Relaxed point defects in NbLi3Cd2O6 (Fddd)

Each is one defect in a periodic cell, named by the atoms that it adds and removes. Nearby atoms may have rearranged, and its site needn't be the most stable one. Unless it was free, the lattice is the bulk crystal's, which may come from another functional.

One interstitial H atom (Cd16HLi24Nb8O48, charge +1), loosely relaxed in r2SCAN:
97
Lattice="0 -4.5964 -9.2768 6.0761 -9.1928 0 -6.0761 -9.1928 0" pbc="T T T"
Cd -0.739 -19.506 -8.606
Cd -3.847 -14.932 -8.611
Cd 2.231 -14.931 -8.553
Cd -0.756 -10.359 -8.61
O 2.369 -17.286 -8.37
O -0.842 -17.147 -8.359
Li -0.772 -14.92 -8.424
O -0.682 -12.713 -8.356
O -3.889 -12.563 -8.365
O 2.195 -12.566 -8.354
Li -3.772 -10.317 -8.441
Li 2.28 -10.337 -8.391
O 2.343 -8.09 -8.369
O 5.353 -12.692 -8.276
O -0.829 -7.954 -8.347
Li -0.79 -5.723 -8.286
O 0.775 -19.753 -6.962
Li 0.77 -17.253 -6.957
Nb -2.303 -17.191 -6.982
O -2.299 -15.164 -6.966
Li -2.261 -12.733 -6.958
Nb -5.286 -12.605 -6.954
Li 3.753 -12.581 -6.962
O 0.763 -10.576 -6.95
O -2.253 -10.057 -6.986
O 3.785 -10.059 -6.98
Li 0.746 -8.127 -6.952
Nb -2.266 -8.027 -6.953
O 3.795 -15.179 -6.935
O 0.744 -14.659 -6.925
Nb 0.749 -12.62 -6.947
O 0.736 -5.443 -6.937
Li -0.825 -19.339 -5.678
O -0.858 -17.311 -5.56
O 2.343 -17.18 -5.555
O -3.833 -12.705 -5.574
O 2.219 -12.681 -5.557
O 2.352 -7.97 -5.562
Li -3.814 -14.945 -5.49
Li 2.268 -14.921 -5.471
O -0.673 -12.556 -5.544
Li -0.733 -10.348 -5.497
O -0.849 -8.1 -5.542
O 5.523 -12.457 -5.408
Cd -3.718 -10.334 -5.354
Cd -0.771 -14.941 -5.306
Cd 2.293 -10.332 -5.301
Cd -0.762 -5.722 -5.295
H -5.893 -11.223 -4.417
Cd 0.747 -17.233 -3.977
Cd -2.274 -12.648 -3.962
Cd 3.796 -12.641 -3.956
Cd 0.762 -8.046 -3.968
O -5.462 -10.517 -3.863
Li 0.767 -12.612 -3.789
Li 3.813 -8.056 -3.789
Li -2.3 -8.041 -3.79
O -2.349 -15.013 -3.707
O 0.844 -14.859 -3.735
O 0.664 -10.397 -3.722
O -2.227 -10.281 -3.696
O 3.841 -10.262 -3.658
O -2.351 -5.815 -3.721
O 0.851 -5.704 -3.716
Li 0.801 -3.732 -3.69
O -0.732 -17.541 -2.329
Nb 2.272 -14.934 -2.33
Li -0.74 -14.806 -2.326
O -3.806 -12.916 -2.321
O 2.283 -12.904 -2.31
O -0.763 -12.38 -2.313
Li -3.769 -10.494 -2.303
Nb -0.77 -10.331 -2.311
Li 2.206 -10.251 -2.322
O -0.765 -8.283 -2.317
O -3.81 -7.782 -2.339
O 2.298 -7.812 -2.299
Li -0.771 -5.938 -2.311
Nb 2.3 -5.782 -2.296
O -0.764 -3.157 -2.31
Nb 5.188 -10.353 -2.189
O -5.365 -10.281 -1.001
Li 0.791 -17.226 -0.935
O 0.824 -15.004 -0.936
O -2.345 -14.856 -0.909
Li -2.279 -12.626 -0.854
O -2.21 -10.416 -0.908
O 0.674 -10.255 -0.915
O 0.842 -5.833 -0.916
O -2.365 -5.69 -0.911
Li 3.752 -12.757 -0.809
O 3.847 -10.382 -0.837
Li 0.761 -8.062 -0.821
Cd 0.765 -12.617 -0.673
Cd -2.297 -8.055 -0.677
Cd 0.743 -3.476 -0.676
Cd 3.824 -7.987 -0.639

One interstitial H atom (Cd16HLi24Nb8O48, charge -1), loosely relaxed in r2SCAN:
97
Lattice="0 -4.5964 -9.2768 6.0761 -9.1928 0 -6.0761 -9.1928 0" pbc="T T T"
Cd -0.755 -19.462 -8.647
Cd -3.8 -14.901 -8.579
Cd 2.368 -14.928 -8.589
Cd -0.757 -10.335 -8.626
O -0.406 -21.664 -8.54
H 3.81 -13.789 -8.457
Li -0.723 -14.95 -8.423
O 1.965 -12.214 -8.426
Li -3.758 -10.349 -8.406
Li 2.258 -10.266 -8.411
O 2.365 -8.13 -8.357
Li -0.714 -5.877 -8.383
O 2.367 -17.329 -8.325
O -0.83 -17.174 -8.335
O -0.761 -12.659 -8.325
O -3.761 -12.523 -8.311
O -0.829 -7.993 -8.303
O 0.793 -14.576 -7.012
Nb -5.308 -12.563 -7.011
Nb 0.741 -12.573 -7.004
Li 3.738 -12.31 -6.983
O 3.787 -10.121 -6.973
O 0.721 -5.405 -7.008
O 0.779 -19.684 -6.945
Li 0.771 -17.552 -6.916
Nb -2.289 -17.25 -6.939
O -2.289 -15.235 -6.943
Li -2.273 -12.393 -6.946
O 0.675 -10.445 -6.872
O -2.279 -10.166 -6.938
Li 0.716 -8.36 -6.909
Nb -2.292 -8.104 -6.899
O 3.757 -15.367 -6.746
O 5.35 -12.533 -5.686
O 2.217 -12.65 -5.623
Li -0.786 -19.557 -5.491
O -0.857 -17.315 -5.533
O 2.318 -17.288 -5.506
Li 2.26 -14.959 -5.488
Li -3.803 -14.883 -5.49
O -3.888 -12.685 -5.539
O -0.67 -12.515 -5.518
Li -0.774 -10.345 -5.469
O -0.849 -8.198 -5.477
O 2.356 -8.005 -5.531
Cd -0.733 -14.911 -5.368
Cd -3.788 -10.381 -5.258
Cd 2.251 -10.333 -5.287
Cd -0.709 -5.751 -5.323
Cd 3.814 -12.674 -4.042
Cd -2.264 -12.639 -3.976
Cd 0.714 -17.277 -3.93
Cd 0.755 -8.047 -3.923
O 0.868 -14.903 -3.799
Li 0.739 -12.606 -3.832
O 3.957 -10.329 -3.846
Li -2.267 -8.075 -3.8
Li 3.799 -8.034 -3.786
O 0.908 -5.675 -3.797
Li 0.824 -3.424 -3.784
O -2.314 -14.989 -3.728
O -5.35 -10.476 -3.682
O -2.168 -10.287 -3.673
O -2.326 -5.823 -3.719
O 0.713 -10.453 -3.64
Nb 2.283 -14.934 -2.356
O 2.251 -12.893 -2.404
Li -0.726 -5.442 -2.359
O -0.687 -3.345 -2.423
O -0.816 -17.605 -2.296
Li -0.751 -14.727 -2.347
O -3.768 -12.879 -2.313
O -0.759 -12.433 -2.283
Li 2.24 -10.649 -2.326
Li -3.81 -10.415 -2.301
Nb -0.749 -10.371 -2.272
Nb 5.274 -10.422 -2.34
O -0.729 -8.356 -2.262
O -3.817 -7.782 -2.314
O 2.292 -7.753 -2.31
Nb 2.305 -5.725 -2.33
O 3.804 -10.752 -1.141
O 0.82 -14.95 -0.998
O 0.788 -5.749 -1.001
Li 0.704 -17.218 -0.901
O -2.365 -14.877 -0.932
Li 3.795 -12.707 -0.918
O -2.22 -10.441 -0.89
O -5.462 -10.332 -0.873
Li 0.767 -7.932 -0.86
O -2.388 -5.63 -0.924
Li -2.285 -12.599 -0.839
O 0.672 -10.336 -0.833
Cd -2.284 -8.03 -0.693
Cd 0.758 -3.429 -0.663
Cd 0.804 -12.639 -0.645
Cd 3.757 -8.089 -0.635

One interstitial H atom (Cd16HLi24Nb8O48, atomic moments summing to 0.9 μB), loosely relaxed in r2SCAN:
97
Lattice="0 -4.5964 -9.2768 6.0761 -9.1928 0 -6.0761 -9.1928 0" pbc="T T T"
Cd -0.797 -19.54 -8.637
Cd -3.803 -14.944 -8.583
Cd 2.319 -14.857 -8.619
Cd -0.779 -10.357 -8.641
Li -3.823 -10.348 -8.472
Li -0.684 -6.093 -8.514
Li -0.743 -14.925 -8.441
O 5.335 -12.76 -8.422
O -0.722 -12.664 -8.365
O -3.934 -12.54 -8.406
Li 2.239 -10.342 -8.436
O 2.371 -8.167 -8.356
O 2.349 -17.326 -8.35
O -0.829 -17.214 -8.324
O 2.182 -12.403 -8.347
O -0.817 -8.049 -8.339
H 4.819 -13.431 -7.945
O 0.746 -19.789 -7.007
Li 0.737 -17.366 -6.951
Nb -2.291 -17.256 -6.954
O -2.284 -15.247 -6.951
O 3.85 -15.234 -7.025
O 0.789 -14.618 -6.985
Nb 0.743 -12.599 -6.958
Li -2.211 -12.365 -6.969
O -2.312 -10.147 -6.95
Nb -2.31 -8.074 -6.966
O 0.722 -5.414 -7.02
Nb -5.192 -12.609 -6.856
Li 3.629 -12.123 -6.861
O 0.713 -10.48 -6.931
O 3.792 -10.14 -6.933
Li 0.721 -8.386 -6.945
O 5.368 -12.549 -5.669
O 2.322 -17.152 -5.563
O -3.818 -12.697 -5.556
O -0.713 -12.509 -5.555
Li -0.78 -19.528 -5.452
O -0.856 -17.331 -5.529
Li 2.278 -14.944 -5.514
O 2.183 -12.632 -5.549
Li -0.78 -10.338 -5.487
O -0.875 -8.156 -5.52
O 2.344 -7.983 -5.538
Li -3.766 -15.024 -5.449
Cd -0.742 -14.918 -5.357
Cd -0.759 -5.767 -5.362
Cd -3.799 -10.278 -5.276
Cd 2.223 -10.29 -5.261
Cd 3.819 -12.665 -4.01
Cd -2.238 -12.634 -3.955
Cd 0.7 -8.018 -3.956
Cd 0.717 -17.239 -3.936
O -2.344 -14.978 -3.762
Li 0.765 -12.616 -3.799
O -5.38 -10.48 -3.76
Li -2.287 -8.039 -3.773
Li 3.784 -8.043 -3.817
O -2.378 -5.794 -3.762
O 0.843 -5.614 -3.801
O 0.821 -14.842 -3.748
O 0.673 -10.446 -3.662
O -2.208 -10.295 -3.689
O 3.884 -10.333 -3.749
Li 0.764 -3.464 -3.71
O 2.257 -7.741 -2.4
Nb 2.282 -5.721 -2.365
Li -0.757 -5.488 -2.36
O -0.733 -3.326 -2.369
O -0.776 -17.575 -2.284
Nb 2.259 -14.913 -2.343
Li -0.761 -14.711 -2.331
O 2.261 -12.857 -2.342
O -3.79 -12.835 -2.344
O -0.759 -12.43 -2.278
Li -3.804 -10.611 -2.31
Li 2.287 -10.639 -2.321
Nb -0.766 -10.361 -2.29
Nb 5.313 -10.396 -2.333
O -0.773 -8.339 -2.295
O -3.821 -7.745 -2.341
O 0.812 -5.809 -0.98
Li 0.748 -17.272 -0.907
O 0.807 -14.984 -0.94
O -2.365 -14.86 -0.949
Li 3.805 -12.659 -0.906
Li -2.286 -12.646 -0.852
O 3.887 -10.585 -0.944
O -5.391 -10.372 -0.916
O -2.22 -10.447 -0.887
O 0.634 -10.296 -0.851
Li 0.703 -7.975 -0.876
O -2.396 -5.653 -0.933
Cd 3.684 -8.087 -0.765
Cd -2.319 -8.059 -0.701
Cd 0.774 -3.493 -0.676
Cd 0.775 -12.627 -0.638
